Relaxed structures from a DFT study of Al on Mo's site in free-standing monolayer 2H-MoTe2

They can include metastable forms and reference structures, such as a clean host or a free molecule. Learned potentials proposed many of the starting structures, and made any amorphous part.

A slab (AlMo35Te72, charge +1, net moment 4 μB), relaxed in HSE06:
108
Lattice="21.0747 0 0 -10.5374 18.2512 0 0 0 20" pbc="T T F"
Te -1.762 5.131 8.141
Te 1.766 5.131 8.141
Te 3.545 2.031 8.219
Te 7.046 2.028 8.216
Te 10.539 2.035 8.206
Te 14.032 2.028 8.216
Te 17.533 2.031 8.218
Te 5.272 5.087 8.222
Te 8.785 5.077 8.215
Te 12.293 5.077 8.215
Te 15.806 5.087 8.222
Te -3.519 8.125 8.209
Te 0.001 8.11 8.24
Te 3.522 8.124 8.209
Te 7.033 8.117 8.203
Te 10.539 8.119 8.216
Te 14.045 8.117 8.204
Te -5.258 11.142 8.211
Te 5.261 11.142 8.211
Te -1.75 11.154 8.204
Te 1.753 11.153 8.204
Te 8.777 11.156 8.217
Te 12.302 11.156 8.216
Te -6.975 14.157 8.171
Te -3.501 14.189 8.228
Te 0.001 14.187 8.208
Te 3.503 14.189 8.229
Te 6.977 14.156 8.172
Te 10.539 14.203 8.232
Te -8.643 17.199 8.239
Te -5.188 17.217 8.167
Te -1.734 17.235 8.208
Te 1.737 17.235 8.208
Te 5.191 17.217 8.167
Te 8.645 17.198 8.237
Te 0.002 2.093 8.392
Mo 10.539 0.012 10.002
Mo 8.794 3.043 10.002
Mo 12.283 3.044 10.002
Mo 5.295 3.053 10.002
Mo 15.783 3.053 10.002
Mo 1.876 3.23 9.999
Mo 19.201 3.229 9.999
Mo 0.002 6.032 10
Mo -3.481 6.101 10.001
Mo 3.484 6.1 10.001
Mo 7.029 6.103 10.002
Mo 10.539 6.091 10.002
Mo 14.049 6.103 10.002
Mo -1.773 9.138 10.001
Mo 1.776 9.138 10.001
Mo 5.281 9.119 10.002
Mo 8.775 9.129 10.002
Mo 12.303 9.13 10.002
Mo 15.797 9.119 10.002
Mo -7 12.169 10.003
Mo -3.501 12.151 10.002
Mo 0.002 12.162 10.002
Mo 3.504 12.15 10.002
Mo 7.003 12.169 10.003
Mo 10.54 12.162 10.003
Mo -8.674 15.092 10.005
Mo 8.677 15.092 10.005
Mo -5.274 15.218 10.003
Mo -1.737 15.211 10.002
Mo 1.74 15.212 10.002
Mo 5.277 15.218 10.003
Al 10.537 17.923 10.01
Mo -6.831 18.242 10.004
Mo -3.488 18.233 10.003
Mo 3.49 18.233 10.002
Mo 6.835 18.243 10.004
Te 0.001 2.084 11.599
Te 3.543 2.033 11.784
Te 7.046 2.029 11.789
Te 10.539 2.035 11.799
Te 14.032 2.029 11.788
Te 17.535 2.033 11.785
Te 5.271 5.088 11.781
Te 8.785 5.077 11.789
Te 12.293 5.077 11.789
Te 15.807 5.088 11.781
Te -3.518 8.124 11.794
Te 0.001 8.109 11.762
Te 3.521 8.124 11.794
Te 7.032 8.117 11.801
Te 10.539 8.119 11.789
Te 14.046 8.117 11.8
Te -5.257 11.142 11.793
Te 5.26 11.141 11.794
Te -1.75 11.153 11.799
Te 1.753 11.153 11.799
Te 8.776 11.155 11.788
Te 12.302 11.155 11.789
Te -6.973 14.155 11.836
Te -3.5 14.188 11.777
Te 0.001 14.187 11.797
Te 3.503 14.188 11.777
Te 6.976 14.155 11.835
Te 10.538 14.202 11.777
Te -8.639 17.196 11.774
Te -5.187 17.217 11.839
Te -1.734 17.235 11.796
Te 1.737 17.235 11.797
Te 5.189 17.217 11.839
Te 8.64 17.195 11.776
Te -1.761 5.129 11.859
Te 1.765 5.13 11.859

A slab (AlMo35Te72, net moment 3 μB), relaxed in HSE06:
108
Lattice="21.0747 0 0 -10.5374 18.2512 0 0 0 20" pbc="T T F"
Te 10.537 14.157 8.135
Te -8.564 17.172 8.068
Te 8.563 17.172 8.068
Te 7.028 2.036 8.23
Te 10.538 2.035 8.217
Te 14.047 2.036 8.23
Te -1.74 5.115 8.213
Te 1.74 5.115 8.213
Te 5.25 5.086 8.247
Te 8.775 5.074 8.231
Te 12.3 5.074 8.231
Te 15.825 5.086 8.247
Te -3.511 8.12 8.236
Te 3.511 8.119 8.236
Te 7.021 8.109 8.219
Te 10.537 8.104 8.211
Te 14.054 8.109 8.219
Te -5.252 11.138 8.203
Te -1.749 11.15 8.221
Te 1.749 11.15 8.221
Te 5.252 11.138 8.203
Te 8.77 11.135 8.202
Te 12.305 11.135 8.202
Te -6.99 14.154 8.179
Te -3.495 14.182 8.217
Te 0 14.188 8.212
Te 3.495 14.182 8.216
Te 6.99 14.154 8.179
Te -5.168 17.218 8.15
Te -1.735 17.236 8.217
Te 1.735 17.236 8.218
Te 5.168 17.218 8.15
Te 3.491 2.052 8.274
Te 17.584 2.051 8.275
Te 0 8.108 8.273
Te 0 1.901 8.662
Al 10.537 17.489 9.792
Mo 8.778 15.124 9.933
Mo 12.296 15.124 9.932
Mo 10.537 0.011 10.01
Mo 8.791 3.039 10.013
Mo 12.285 3.038 10.013
Mo 5.287 3.056 10.026
Mo 15.787 3.056 10.026
Mo -3.485 6.111 10.04
Mo 3.485 6.111 10.04
Mo 7.018 6.096 10.018
Mo 10.537 6.09 10.01
Mo 14.057 6.097 10.018
Mo -5.275 9.134 10.012
Mo -1.77 9.146 10.028
Mo 1.77 9.146 10.028
Mo 5.275 9.134 10.012
Mo 8.784 9.118 9.999
Mo 12.291 9.118 9.999
Mo -7.001 12.148 9.987
Mo 7.001 12.147 9.987
Mo -3.51 12.155 10.004
Mo 0 12.172 10.012
Mo 3.51 12.156 10.004
Mo 10.537 12.168 9.968
Mo -5.257 15.225 9.982
Mo -1.742 15.206 10.004
Mo 1.742 15.205 10.004
Mo 5.256 15.225 9.982
Mo -6.851 18.202 9.973
Mo -3.493 18.236 10.005
Mo 3.494 18.236 10.006
Mo 6.851 18.202 9.973
Mo -1.84 3.254 10.104
Mo 1.841 3.253 10.104
Mo 0 6.067 10.065
Te -8.7 17.25 11.708
Te 8.7 17.25 11.708
Te 3.543 1.992 11.793
Te 7.041 2.022 11.8
Te 10.538 2.031 11.807
Te 14.034 2.022 11.8
Te 17.532 1.992 11.792
Te 0 2.222 11.807
Te 5.27 5.084 11.809
Te 8.783 5.074 11.797
Te 12.292 5.074 11.796
Te 15.805 5.084 11.809
Te -3.528 8.146 11.817
Te 0 8.146 11.808
Te 3.528 8.146 11.817
Te 7.034 8.124 11.801
Te 10.537 8.117 11.794
Te 14.041 8.124 11.801
Te -5.27 11.161 11.799
Te -1.758 11.172 11.808
Te 1.758 11.172 11.808
Te 5.271 11.16 11.799
Te 8.785 11.16 11.767
Te 12.29 11.16 11.767
Te -7.034 14.192 11.755
Te -3.515 14.192 11.776
Te 0 14.196 11.802
Te 3.515 14.192 11.776
Te 7.034 14.192 11.755
Te 10.537 14.195 11.751
Te -5.205 17.207 11.824
Te -1.742 17.232 11.796
Te 1.742 17.232 11.796
Te 5.205 17.207 11.824
Te -1.774 5.179 11.932
Te 1.775 5.178 11.932

A slab (AlMo35Te72, charge +2, net moment 1 μB), relaxed in rev-vdW-DF2:
108
Lattice="21.2289 0 0 -10.6145 18.3848 0 0 0 20" pbc="T T F"
Te -1.758 5.18 8.07
Te 1.757 5.181 8.072
Te -5.22 17.337 8.138
Te 5.218 17.336 8.136
Te 7.092 2.045 8.198
Te 10.615 2.045 8.17
Te 14.139 2.045 8.2
Te 17.665 2.049 8.187
Te 3.567 2.051 8.186
Te 5.301 5.125 8.193
Te 8.848 5.112 8.192
Te 12.381 5.112 8.192
Te 15.927 5.126 8.19
Te -3.55 8.172 8.196
Te 0 8.167 8.216
Te 3.551 8.173 8.195
Te 7.085 8.173 8.177
Te 10.614 8.17 8.176
Te 14.143 8.172 8.178
Te -5.3 11.221 8.174
Te -1.766 11.229 8.18
Te 1.765 11.229 8.18
Te 5.3 11.221 8.174
Te 8.841 11.224 8.192
Te 12.387 11.224 8.192
Te -7.059 14.268 8.178
Te -3.531 14.281 8.2
Te 0 14.284 8.178
Te 3.53 14.28 8.2
Te 7.057 14.267 8.178
Te 10.614 14.268 8.158
Te -8.676 17.357 8.173
Te -1.749 17.355 8.188
Te 1.749 17.355 8.187
Te 8.674 17.356 8.173
Te 0.001 2.032 8.595
Mo 3.737 0 9.999
Mo 10.615 0.016 10
Mo 5.312 3.082 10
Mo 8.865 3.059 10
Mo 12.365 3.06 10
Mo 15.922 3.086 10
Mo 1.951 3.344 10
Mo 19.28 3.346 10
Mo -0.001 6.048 10
Mo -3.482 6.1 10
Mo 3.481 6.106 10
Mo 7.066 6.141 10
Mo 10.615 6.144 9.999
Mo 14.163 6.138 10
Mo -1.786 9.195 10
Mo 1.787 9.195 10
Mo 5.326 9.191 10
Mo 8.851 9.178 9.999
Mo 12.377 9.177 9.999
Mo 15.902 9.19 10
Mo -7.051 12.232 9.999
Mo -3.537 12.228 10
Mo 0 12.247 10
Mo 3.537 12.227 10
Mo 7.05 12.232 9.999
Mo 10.614 12.254 9.999
Mo 8.835 15.221 9.999
Mo 12.393 15.221 9.999
Mo -5.305 15.336 10
Mo -1.752 15.309 10
Mo 1.751 15.31 10
Mo 5.304 15.336 9.999
Al 10.614 17.389 9.997
Mo -3.525 18.364 10
Mo 3.526 18.362 10
Mo 6.874 18.383 9.999
Te 0.001 2.03 11.402
Te 7.092 2.045 11.802
Te 10.615 2.045 11.829
Te 14.139 2.045 11.8
Te 17.665 2.048 11.812
Te 3.567 2.05 11.813
Te 5.302 5.125 11.807
Te 8.848 5.112 11.807
Te 12.38 5.112 11.808
Te 15.927 5.126 11.809
Te -3.551 8.172 11.804
Te 0 8.167 11.784
Te 3.551 8.173 11.806
Te 7.086 8.173 11.822
Te 10.614 8.171 11.823
Te 14.142 8.173 11.821
Te -5.301 11.222 11.826
Te -1.766 11.229 11.82
Te 1.765 11.229 11.82
Te 5.3 11.222 11.826
Te 8.841 11.224 11.806
Te 12.387 11.224 11.806
Te -7.06 14.268 11.82
Te -3.531 14.281 11.8
Te 0 14.284 11.822
Te 3.53 14.28 11.799
Te 7.059 14.268 11.821
Te 10.614 14.269 11.84
Te -8.678 17.358 11.824
Te -1.749 17.355 11.812
Te 1.749 17.355 11.813
Te 8.676 17.357 11.825
Te -1.758 5.18 11.93
Te 1.757 5.18 11.928
Te -5.22 17.337 11.862
Te 5.218 17.336 11.863

A slab (AlMo35Te72, charge +1, net moment 4 μB), relaxed in r2SCAN+rVV10:
108
Lattice="21.2375 0 0 -10.6187 18.3922 0 0 0 20" pbc="T T F"
Te -7.016 14.248 8.125
Te 7.016 14.248 8.125
Te -8.659 17.301 8.103
Te 8.659 17.301 8.104
Te -5.216 17.352 8.129
Te 5.216 17.352 8.129
Te 3.543 2.069 8.208
Te 7.091 2.05 8.195
Te 10.619 2.052 8.187
Te 14.146 2.05 8.196
Te 17.694 2.069 8.208
Te -1.764 5.146 8.173
Te 1.764 5.146 8.173
Te 5.304 5.124 8.216
Te 8.848 5.116 8.198
Te 12.389 5.116 8.199
Te 15.934 5.124 8.216
Te -3.541 8.173 8.207
Te 0 8.161 8.244
Te 3.541 8.174 8.207
Te 7.08 8.173 8.188
Te 10.619 8.176 8.194
Te 14.157 8.173 8.188
Te -5.296 11.219 8.189
Te -1.763 11.229 8.192
Te 1.762 11.229 8.192
Te 5.295 11.219 8.189
Te 8.839 11.231 8.18
Te 12.398 11.231 8.18
Te -3.52 14.29 8.196
Te 0 14.292 8.187
Te 3.52 14.29 8.196
Te 10.619 14.301 8.158
Te -1.748 17.369 8.184
Te 1.748 17.368 8.185
Te 0 2.004 8.491
Al 10.619 17.973 9.805
Mo -8.751 15.224 9.93
Mo 8.75 15.224 9.931
Mo 10.619 0.01 9.987
Mo 5.327 3.071 9.998
Mo 8.858 3.066 9.99
Mo 12.379 3.066 9.99
Mo 15.91 3.07 9.998
Mo -3.511 6.139 10.013
Mo 0 6.084 10.031
Mo 3.511 6.139 10.013
Mo 7.082 6.147 9.997
Mo 10.619 6.136 9.992
Mo 14.156 6.147 9.998
Mo -1.786 9.206 10.007
Mo 1.786 9.206 10.006
Mo 5.32 9.188 9.996
Mo 8.842 9.199 9.985
Mo 12.395 9.198 9.985
Mo 15.917 9.188 9.996
Mo -3.531 12.244 9.988
Mo 3.531 12.244 9.988
Mo -7.063 12.262 9.976
Mo 0 12.255 9.994
Mo 7.062 12.262 9.976
Mo 10.619 12.26 9.961
Mo -5.314 15.332 9.966
Mo -1.754 15.328 9.985
Mo 1.754 15.327 9.985
Mo 5.313 15.332 9.966
Mo -6.899 18.385 9.954
Mo -3.518 18.378 9.982
Mo 3.518 18.378 9.983
Mo 6.898 18.385 9.954
Mo 1.879 3.237 10.052
Mo 19.359 3.237 10.052
Te 10.619 14.331 11.719
Te -8.766 17.377 11.675
Te 8.766 17.376 11.675
Te 3.579 2.023 11.792
Te 7.099 2.039 11.784
Te 10.619 2.047 11.792
Te 14.139 2.039 11.785
Te 17.659 2.023 11.793
Te 0 2.212 11.757
Te 5.317 5.118 11.79
Te 8.853 5.113 11.788
Te 12.384 5.113 11.788
Te 15.92 5.118 11.79
Te -3.553 8.19 11.804
Te 0 8.186 11.786
Te 3.553 8.19 11.804
Te 7.09 8.182 11.798
Te 10.619 8.183 11.781
Te 14.147 8.182 11.799
Te -5.309 11.237 11.784
Te -1.769 11.247 11.801
Te 1.768 11.246 11.801
Te 5.309 11.237 11.784
Te 8.851 11.251 11.768
Te 12.386 11.251 11.768
Te -7.052 14.286 11.792
Te -3.537 14.302 11.763
Te 0 14.301 11.789
Te 3.536 14.302 11.764
Te 7.051 14.286 11.792
Te -5.247 17.348 11.805
Te 5.246 17.348 11.806
Te -1.754 17.368 11.786
Te 1.754 17.368 11.786
Te -1.786 5.183 11.897
Te 1.786 5.183 11.897

A slab (AlMo35Te72, charge +1, net moment 4 μB), relaxed in rev-vdW-DF2:
108
Lattice="21.2289 0 0 -10.6145 18.3848 0 0 0 20" pbc="T T F"
Te -1.762 5.138 8.15
Te 1.762 5.139 8.15
Te -7.015 14.246 8.108
Te 7.015 14.246 8.108
Te 10.614 14.304 8.136
Te -8.646 17.298 8.094
Te -5.212 17.346 8.11
Te 5.213 17.346 8.11
Te 8.647 17.298 8.095
Te 7.088 2.049 8.178
Te 14.141 2.049 8.178
Te 3.544 2.068 8.182
Te 10.615 2.051 8.168
Te 17.686 2.067 8.182
Te 5.302 5.12 8.198
Te 8.845 5.115 8.18
Te 12.385 5.115 8.18
Te 15.927 5.12 8.198
Te -3.54 8.168 8.188
Te 0 8.156 8.225
Te 3.54 8.168 8.188
Te 7.078 8.171 8.168
Te 10.615 8.175 8.177
Te 14.151 8.171 8.168
Te -5.294 11.215 8.172
Te -1.762 11.223 8.172
Te 1.761 11.224 8.172
Te 5.294 11.215 8.172
Te 8.837 11.232 8.164
Te 12.392 11.232 8.164
Te -3.519 14.284 8.179
Te 0 14.285 8.169
Te 3.518 14.284 8.179
Te -1.747 17.361 8.167
Te 1.747 17.361 8.167
Te 0 2.009 8.459
Al 10.615 17.956 9.808
Mo -8.753 15.215 9.93
Mo 8.753 15.215 9.93
Mo 3.729 0.005 9.954
Mo 10.614 0.011 9.985
Mo 17.499 0.005 9.954
Mo 5.321 3.065 9.994
Mo 8.855 3.065 9.987
Mo 12.374 3.065 9.987
Mo 15.908 3.065 9.994
Mo 1.886 3.227 10.043
Mo 19.343 3.227 10.043
Mo -3.504 6.132 10.007
Mo 0 6.074 10.025
Mo 3.505 6.132 10.007
Mo 7.079 6.146 9.994
Mo 10.614 6.135 9.988
Mo 14.15 6.146 9.994
Mo -1.786 9.201 10.002
Mo 1.786 9.201 10.002
Mo 5.319 9.182 9.993
Mo 8.837 9.198 9.983
Mo 12.392 9.198 9.983
Mo 15.91 9.182 9.993
Mo -3.529 12.238 9.985
Mo 0 12.248 9.991
Mo 3.529 12.238 9.985
Mo -7.06 12.261 9.974
Mo 7.059 12.261 9.974
Mo 10.614 12.265 9.959
Mo -5.313 15.329 9.964
Mo -1.753 15.321 9.982
Mo 1.752 15.321 9.982
Mo 5.312 15.329 9.964
Mo -3.517 18.37 9.98
Mo 3.517 18.37 9.98
Te 10.615 14.333 11.739
Te -8.752 17.371 11.686
Te 8.753 17.371 11.686
Te 3.576 2.025 11.81
Te 7.095 2.039 11.796
Te 10.614 2.047 11.806
Te 14.134 2.038 11.796
Te 17.653 2.024 11.811
Te 0 2.194 11.752
Te 5.313 5.114 11.798
Te 8.849 5.112 11.8
Te 12.38 5.112 11.8
Te 15.916 5.114 11.798
Te -3.55 8.183 11.814
Te 0 8.178 11.795
Te 3.55 8.183 11.814
Te 7.087 8.179 11.812
Te 10.614 8.182 11.793
Te 14.142 8.179 11.812
Te -5.307 11.232 11.796
Te -1.768 11.24 11.813
Te 1.767 11.24 11.813
Te 5.307 11.232 11.796
Te 8.848 11.251 11.78
Te 12.381 11.25 11.78
Te -7.05 14.283 11.806
Te -3.535 14.295 11.775
Te 0 14.293 11.802
Te 3.534 14.295 11.775
Te 7.049 14.283 11.806
Te -5.241 17.343 11.821
Te 5.241 17.342 11.822
Te -1.753 17.36 11.798
Te 1.753 17.36 11.799
Te -1.782 5.172 11.906
Te 1.783 5.172 11.906

A slab (AlMo35Te72, net moment 3 μB), relaxed in rev-vdW-DF2:
108
Lattice="21.2289 0 0 -10.6145 18.3848 0 0 0 20" pbc="T T F"
Te -1.781 5.164 8.146
Te 1.782 5.164 8.146
Te -7.033 14.259 8.146
Te 7.033 14.26 8.146
Te -5.251 17.345 8.145
Te 5.252 17.346 8.145
Te 3.532 2.038 8.199
Te 7.079 2.038 8.195
Te 10.615 2.045 8.182
Te 14.151 2.038 8.194
Te 17.698 2.039 8.198
Te 0.001 2.144 8.231
Te 5.304 5.112 8.194
Te 8.844 5.106 8.193
Te 12.385 5.107 8.193
Te 15.925 5.112 8.194
Te -3.543 8.184 8.186
Te 0 8.18 8.205
Te 3.543 8.184 8.187
Te 7.078 8.17 8.184
Te 10.614 8.173 8.193
Te 14.151 8.17 8.183
Te -5.299 11.225 8.186
Te -1.765 11.238 8.183
Te 1.764 11.238 8.183
Te 5.298 11.225 8.186
Te 8.839 11.235 8.196
Te 12.389 11.235 8.195
Te -3.531 14.295 8.205
Te 0 14.294 8.182
Te 3.531 14.295 8.205
Te 10.614 14.305 8.198
Te -8.756 17.31 8.23
Te 8.757 17.312 8.231
Te -1.756 17.361 8.186
Te 1.756 17.362 8.186
Al 0 0 9.998
Mo 10.614 0.008 9.999
Mo 5.31 3.068 10
Mo 8.852 3.058 10
Mo 12.378 3.058 9.999
Mo 15.918 3.066 9.999
Mo -1.838 3.212 10
Mo 1.838 3.212 10
Mo -3.525 6.149 10
Mo 0 6.114 10
Mo 3.526 6.149 10
Mo 7.073 6.136 10
Mo 10.614 6.129 10
Mo 14.155 6.137 10
Mo -1.779 9.207 10
Mo 1.779 9.207 10
Mo 5.314 9.189 10.001
Mo 8.837 9.19 10.001
Mo 12.392 9.19 10
Mo 15.915 9.189 10
Mo -3.531 12.241 10
Mo 3.531 12.241 10
Mo -7.053 12.257 10
Mo 0 12.257 10
Mo 7.051 12.257 10.001
Mo 10.614 12.251 10.001
Mo -8.752 15.186 10
Mo 8.752 15.186 10
Mo -5.32 15.328 10
Mo -1.752 15.323 10
Mo 1.752 15.323 9.999
Mo 5.32 15.328 10
Mo -6.914 18.37 10
Mo -3.527 18.363 10
Mo 3.528 18.364 9.999
Mo 6.914 18.371 10
Te 3.532 2.039 11.801
Te 7.079 2.038 11.805
Te 10.615 2.045 11.816
Te 14.15 2.038 11.805
Te 17.697 2.039 11.802
Te 0 2.144 11.769
Te 5.304 5.112 11.806
Te 8.844 5.106 11.807
Te 12.385 5.106 11.806
Te 15.925 5.112 11.805
Te -3.543 8.184 11.814
Te 0 8.18 11.795
Te 3.543 8.184 11.814
Te 7.078 8.17 11.817
Te 10.614 8.172 11.808
Te 14.151 8.17 11.817
Te -5.299 11.225 11.814
Te -1.765 11.238 11.817
Te 1.764 11.238 11.818
Te 5.298 11.225 11.815
Te 8.839 11.235 11.806
Te 12.389 11.235 11.806
Te -3.531 14.295 11.794
Te 0 14.295 11.817
Te 3.531 14.296 11.794
Te 10.614 14.306 11.802
Te -8.758 17.312 11.768
Te 8.758 17.313 11.768
Te -1.755 17.362 11.813
Te 1.756 17.362 11.813
Te -1.781 5.165 11.854
Te 1.781 5.164 11.855
Te -7.033 14.26 11.854
Te 7.033 14.26 11.854
Te -5.251 17.345 11.854
Te 5.251 17.346 11.854

A slab (AlMo35Te72, charge -1, net moment 2 μB), relaxed in rev-vdW-DF2:
108
Lattice="21.2289 0 0 -10.6145 18.3848 0 0 0 20" pbc="T T F"
Te -8.603 17.273 7.989
Te 8.603 17.273 7.989
Te -7.02 14.245 8.139
Te 7.02 14.244 8.138
Te 10.614 14.258 8.092
Te -5.204 17.348 8.137
Te 5.204 17.348 8.138
Te 7.067 2.05 8.238
Te 10.615 2.047 8.226
Te 14.162 2.05 8.239
Te 8.837 5.103 8.236
Te 12.392 5.104 8.236
Te -3.526 8.167 8.238
Te 3.526 8.168 8.238
Te 7.064 8.158 8.219
Te 10.615 8.156 8.208
Te 14.165 8.158 8.219
Te -5.282 11.211 8.193
Te -1.757 11.224 8.22
Te 1.757 11.224 8.22
Te 5.282 11.211 8.193
Te 8.828 11.21 8.182
Te 12.401 11.21 8.182
Te -3.511 14.282 8.207
Te 0 14.289 8.208
Te 3.511 14.282 8.207
Te -1.747 17.362 8.218
Te 1.747 17.362 8.218
Te 3.487 2.081 8.287
Te 17.742 2.081 8.287
Te -1.743 5.116 8.263
Te 1.744 5.117 8.263
Te 5.285 5.11 8.252
Te 15.944 5.11 8.252
Te 0 8.16 8.272
Te 0 1.914 8.554
Al 10.614 17.759 9.653
Mo 8.822 15.235 9.893
Mo 12.407 15.236 9.893
Mo 10.615 0.004 10.036
Mo 8.85 3.056 10.041
Mo 12.379 3.057 10.041
Mo 7.068 6.132 10.044
Mo 10.615 6.129 10.034
Mo 14.161 6.132 10.044
Mo -5.305 9.198 10.031
Mo 5.306 9.198 10.03
Mo 8.844 9.185 10.011
Mo 12.384 9.185 10.011
Mo -7.048 12.24 9.989
Mo -3.534 12.242 10.018
Mo 3.534 12.242 10.018
Mo 7.048 12.24 9.988
Mo 0 12.261 10.032
Mo 10.614 12.256 9.955
Mo -5.297 15.331 9.981
Mo -1.753 15.315 10.022
Mo 1.753 15.315 10.022
Mo 5.297 15.33 9.981
Mo -6.909 18.344 9.969
Mo 6.91 18.345 9.969
Mo -3.521 18.362 10.027
Mo 3.521 18.362 10.027
Mo 5.312 3.069 10.06
Mo 15.917 3.069 10.06
Mo 0 6.134 10.106
Mo -3.521 6.155 10.069
Mo 3.521 6.155 10.069
Mo -1.775 9.209 10.053
Mo 1.775 9.209 10.053
Mo -1.798 3.206 10.169
Mo 1.798 3.206 10.169
Te -8.833 17.406 11.65
Te 10.614 14.322 11.733
Te 8.832 17.405 11.65
Te 3.552 1.99 11.848
Te 7.084 2.026 11.847
Te 14.145 2.025 11.847
Te 17.677 1.99 11.849
Te 8.845 5.107 11.844
Te 12.383 5.107 11.844
Te 7.084 8.184 11.838
Te 10.614 8.182 11.829
Te 14.145 8.184 11.838
Te -5.314 11.247 11.832
Te 5.314 11.247 11.831
Te -1.772 11.256 11.849
Te 1.772 11.256 11.849
Te 8.853 11.254 11.787
Te 12.376 11.254 11.787
Te -7.099 14.31 11.771
Te -3.548 14.297 11.807
Te 0 14.299 11.844
Te 3.548 14.297 11.807
Te 7.098 14.309 11.771
Te -5.268 17.328 11.848
Te 5.268 17.328 11.848
Te -1.76 17.352 11.841
Te 1.76 17.352 11.841
Te 10.614 2.04 11.854
Te 5.306 5.113 11.861
Te 15.923 5.113 11.862
Te -3.551 8.204 11.864
Te 0 8.214 11.871
Te 3.551 8.204 11.863
Te 0 2.242 12.011
Te -1.791 5.207 11.965
Te 1.791 5.207 11.965

A slab (AlMo35Te72, charge -2, net moment 1 μB), relaxed in rev-vdW-DF2:
108
Lattice="21.2289 0 0 -10.6145 18.3848 0 0 0 20" pbc="T T F"
Te -7.012 14.258 8.128
Te 7.011 14.258 8.129
Te 3.545 2.047 8.191
Te 7.078 2.032 8.205
Te 10.615 2.039 8.195
Te 14.152 2.032 8.204
Te 17.686 2.045 8.194
Te 0.001 2.105 8.238
Te -1.779 5.146 8.162
Te 1.78 5.145 8.165
Te 5.3 5.117 8.205
Te 8.844 5.108 8.195
Te 12.386 5.108 8.196
Te 15.93 5.116 8.205
Te -3.534 8.187 8.184
Te 0 8.174 8.212
Te 3.534 8.187 8.184
Te 7.074 8.177 8.192
Te 10.615 8.183 8.202
Te 14.155 8.177 8.191
Te -5.29 11.227 8.193
Te -1.761 11.236 8.186
Te 1.76 11.236 8.187
Te 5.289 11.226 8.193
Te 8.837 11.253 8.199
Te 12.392 11.253 8.199
Te -3.523 14.295 8.209
Te 0 14.288 8.189
Te 3.522 14.294 8.209
Te 10.614 14.347 8.237
Te -8.754 17.315 8.236
Te -5.257 17.346 8.163
Te 5.255 17.344 8.162
Te 8.755 17.315 8.237
Te -1.752 17.353 8.182
Te 1.751 17.353 8.183
Mo 3.697 0.018 10
Mo 17.53 0.012 10
Mo 5.308 3.067 10.001
Mo 8.852 3.064 10.001
Mo 12.379 3.062 10.001
Mo 15.921 3.067 10.001
Mo 1.846 3.172 10.001
Mo 19.387 3.177 10
Mo -0.001 6.115 10.003
Mo 7.081 6.141 10.001
Mo 10.615 6.131 10.001
Mo 14.151 6.141 10.001
Mo -3.52 6.17 10.002
Mo 3.521 6.172 10.002
Mo -5.301 9.19 10.002
Mo -1.779 9.21 10.004
Mo 1.779 9.209 10.004
Mo 5.3 9.19 10.002
Mo 8.834 9.205 10.001
Mo 12.396 9.204 10.001
Mo -3.519 12.241 10.003
Mo 3.519 12.241 10.003
Mo -7.038 12.267 10.001
Mo -0.001 12.252 10.004
Mo 7.037 12.266 10.001
Mo 10.614 12.26 9.999
Mo -8.684 15.2 9.998
Mo 8.683 15.199 9.998
Mo -5.313 15.309 10.001
Mo -1.745 15.322 10.003
Mo 1.745 15.321 10.003
Mo 5.311 15.309 10.001
Mo -3.504 18.345 10.002
Mo 3.505 18.346 10.002
Mo -0.001 18.375 10.002
Al 10.617 18.372 9.998
Te 3.545 2.046 11.811
Te 7.078 2.032 11.797
Te 10.615 2.04 11.809
Te 14.152 2.032 11.798
Te 17.686 2.044 11.808
Te 0 2.103 11.76
Te -1.78 5.144 11.841
Te 1.78 5.143 11.839
Te 5.301 5.117 11.798
Te 8.844 5.108 11.807
Te 12.386 5.108 11.806
Te 15.929 5.116 11.798
Te -3.535 8.186 11.821
Te 0 8.173 11.794
Te 3.535 8.186 11.822
Te 7.075 8.177 11.811
Te 10.615 8.183 11.8
Te 14.154 8.177 11.812
Te -5.291 11.227 11.811
Te -1.762 11.236 11.822
Te 1.761 11.236 11.821
Te 5.291 11.227 11.811
Te 8.838 11.254 11.802
Te 12.391 11.254 11.801
Te -3.524 14.295 11.796
Te -0.001 14.289 11.819
Te 3.523 14.295 11.797
Te 10.614 14.349 11.759
Te -8.757 17.316 11.758
Te -5.258 17.346 11.839
Te 5.256 17.344 11.841
Te 8.755 17.315 11.761
Te -1.752 17.354 11.823
Te 1.752 17.354 11.822
Te -7.015 14.26 11.872
Te 7.014 14.259 11.871
